Relaxed structures from a DFT study of Si on B's site in BN (P63/mmc); at the measured lattice

They can include metastable forms, forms that only their symmetry keeps from distorting, and reference structures, such as a clean host or a free molecule. Many lattices were held, and may come from another functional. Learned potentials proposed many of the starting structures, and made any amorphous part.

A supercell with the defect (83 B, 84 N and 1 Si atoms, charge +1), relaxed in r2SCAN:
168
Lattice="-8.764 6.5056 -6.661 -8.764 6.5056 6.661 8.764 6.5056 -6.661" pbc="T T T"
N 0.009 11.581 -11.66
B -1.234 12.319 -11.676
N -1.241 13.756 -11.689
B -3.756 9.442 -8.497
B -6.267 9.399 -8.367
B -1.245 9.398 -8.367
N -5.006 10.117 -8.381
N -2.506 10.117 -8.381
B 1.255 9.392 -8.32
B 3.757 9.392 -8.316
N -0.003 10.115 -8.326
N 2.503 10.115 -8.314
B -5.009 11.574 -8.329
B -2.503 11.574 -8.329
B 0.001 11.565 -8.316
N -6.259 12.287 -8.314
N -3.756 12.289 -8.326
N -1.253 12.287 -8.314
B -6.261 13.735 -8.313
B -3.756 13.738 -8.319
B -1.251 13.735 -8.313
N -5.008 14.458 -8.318
N -2.504 14.458 -8.318
B -5.01 15.901 -8.319
N -6.261 16.624 -8.314
N -6.252 5.072 -5.01
N -3.753 5.072 -5.014
N -1.254 5.072 -5.009
N 1.248 5.075 -4.999
N 3.746 5.103 -4.995
N 6.276 5.103 -4.994
B -7.501 5.795 -5.01
B -5.002 5.794 -5.013
B -2.504 5.794 -5.013
B -0.005 5.795 -5.01
B 2.492 5.813 -5.015
B 5.011 5.814 -5.004
N -7.502 7.238 -5.022
N -5.002 7.239 -5.025
N -2.504 7.239 -5.024
N -0.005 7.238 -5.021
N 2.498 7.25 -5.028
N 5.011 7.251 -5.021
B -8.75 7.963 -5.025
B -6.253 7.962 -5.021
B -3.753 7.962 -5.015
B -1.254 7.961 -5.02
B 1.243 7.963 -5.025
B 3.755 7.967 -5.022
B 6.267 7.967 -5.022
N -8.749 9.403 -5.028
N -6.251 9.406 -5.024
N -3.753 9.406 -5.025
N -1.255 9.405 -5.024
N 1.242 9.403 -5.028
N 3.755 9.409 -5.007
B -9.999 10.114 -5.019
B -7.499 10.128 -5.023
B -5.003 10.13 -5.019
B -2.504 10.13 -5.019
B -0.007 10.128 -5.023
B 2.493 10.114 -5.018
N -9.99 11.554 -4.997
N -7.496 11.572 -5.02
N -5.001 11.574 -5.018
N -2.506 11.574 -5.018
N -0.01 11.572 -5.02
B -8.741 12.292 -5.002
B -6.247 12.299 -5.017
B -3.753 12.3 -5.013
B -1.259 12.299 -5.017
N -8.726 13.741 -4.992
N -6.243 13.745 -5.017
N -3.753 13.745 -5.01
N -1.263 13.744 -5.016
B -7.484 14.471 -5.008
B -4.998 14.47 -5.01
B -2.508 14.47 -5.01
N -7.502 15.916 -4.994
N -5.002 15.915 -5.009
B -8.75 16.642 -4.964
B -6.251 16.639 -5.005
B -9.952 14.464 -4.856
N -10.007 15.918 -4.873
N -11.147 13.68 -4.662
N -12.52 14.456 -2.19
B -13.812 13.709 -1.839
B -11.228 13.709 -1.838
B -2.504 2.886 -1.656
B -0.003 2.887 -1.659
N -3.756 3.609 -1.65
N -1.251 3.609 -1.653
N 1.255 3.61 -1.666
B 1.251 5.059 -1.655
B -11.266 9.395 -1.658
N -12.52 10.122 -1.668
N -10.015 10.119 -1.653
B -15.034 11.558 -1.668
B -12.52 11.557 -1.709
B -10.007 11.558 -1.668
B -7.507 11.559 -1.653
B -0.005 11.559 -1.653
N -13.772 12.289 -1.724
N -11.268 12.289 -1.723
N -8.763 12.285 -1.663
N -6.259 12.284 -1.654
N -3.756 12.283 -1.652
N -1.253 12.284 -1.654
B -8.754 13.726 -1.669
B -6.257 13.728 -1.657
B -3.756 13.729 -1.66
B -1.255 13.728 -1.657
N -15.021 14.453 -1.722
N -10.019 14.453 -1.721
N -7.513 14.452 -1.657
N -5.008 14.452 -1.66
N -2.504 14.452 -1.66
B -6.26 5.055 -1.645
B -3.756 5.054 -1.64
B -1.252 5.055 -1.645
N -7.513 5.778 -1.647
N -5.009 5.777 -1.633
N -2.504 5.778 -1.633
N 0.001 5.779 -1.647
B -7.511 7.225 -1.642
B -5.008 7.223 -1.63
B -2.505 7.223 -1.63
B -0.001 7.225 -1.643
N -8.764 7.949 -1.648
N -6.26 7.946 -1.631
N -3.756 7.946 -1.623
N -1.252 7.946 -1.631
N 1.252 7.949 -1.648
B -8.761 9.393 -1.648
B -6.259 9.391 -1.637
B -3.756 9.391 -1.631
B -1.254 9.391 -1.637
B 1.249 9.393 -1.647
N -7.511 10.116 -1.645
N -5.008 10.114 -1.634
N -2.504 10.114 -1.633
N -0.001 10.116 -1.645
B -5.007 11.56 -1.647
B -2.505 11.559 -1.647
N -2.498 2.904 1.654
B -3.753 3.62 1.687
N -6.281 5.048 1.664
B -7.53 5.786 1.659
N -7.544 7.236 1.669
B -8.787 7.966 1.653
N -11.268 9.409 1.652
N -8.769 9.411 1.667
B -12.517 10.132 1.653
B -10.02 10.134 1.657
B -7.52 10.137 1.697
N -3.753 5.069 1.782
B -5.042 5.748 1.801
B -2.465 5.748 1.801
B -6.318 7.958 1.805
N -6.264 9.412 1.787
B -5.03 10.186 1.806
B -2.476 10.186 1.806
N -5.123 7.174 1.997
N -3.753 9.544 2.004
Si -3.753 7.962 2.514
N -7.513 5.779 4.997
B -7.522 7.22 4.991
N -8.763 7.947 5.003
